Relaxed point defects in MnCoGa (I4mm)

Each is one defect in a periodic cell, named by the atoms that it adds and removes. Nearby atoms may have rearranged, and its site needn't be the most stable one. Unless it was free, the lattice is the bulk crystal's, which may come from another functional.

One interstitial H atom (Co12Ga12HMn12, net moment 61 μB), relaxed in r2SCAN with the lattice free:
37
Lattice="0 0 8.321 -6.0927 6.1237 16.6421 -13.7095 4.5918 12.4816" pbc="T T T"
Mn -0.005 0.003 8.317
Mn -6.086 3.05 8.291
Co -9.14 3.062 11.116
Co -6.086 3.062 11.116
Co -3.055 3.056 11.116
Mn -7.615 4.512 12.498
Ga -6.072 3.045 13.994
Ga -3.068 3.073 13.994
Co -13.704 4.592 15.264
Co -10.673 4.589 15.286
Co -7.615 4.581 15.274
Mn -3.054 3.068 16.612
Mn -9.135 6.115 16.638
Ga -7.614 4.543 18.106
Ga -10.672 4.579 18.14
Ga -4.567 4.588 18.135
Ga -13.704 4.592 18.169
Co -15.235 6.128 19.435
Co -12.177 6.121 19.447
Co -9.146 6.118 19.425
H -7.616 6.121 20.055
Mn -10.659 4.592 20.784
Mn -4.578 4.594 20.778
Ga -12.177 6.13 22.301
Ga -9.146 6.118 22.33
Ga -15.235 6.167 22.266
Co -13.709 7.648 23.598
Co -10.661 7.645 23.616
Mn -12.191 6.118 24.945
Mn -15.235 6.198 24.979
Ga -13.694 7.663 26.473
Ga -10.665 7.654 26.456
Co -18.282 9.189 27.777
Mn -10.655 7.648 29.099
Mn -13.699 7.659 29.095
Ga -15.248 9.171 30.633
Mn -15.244 9.175 33.255
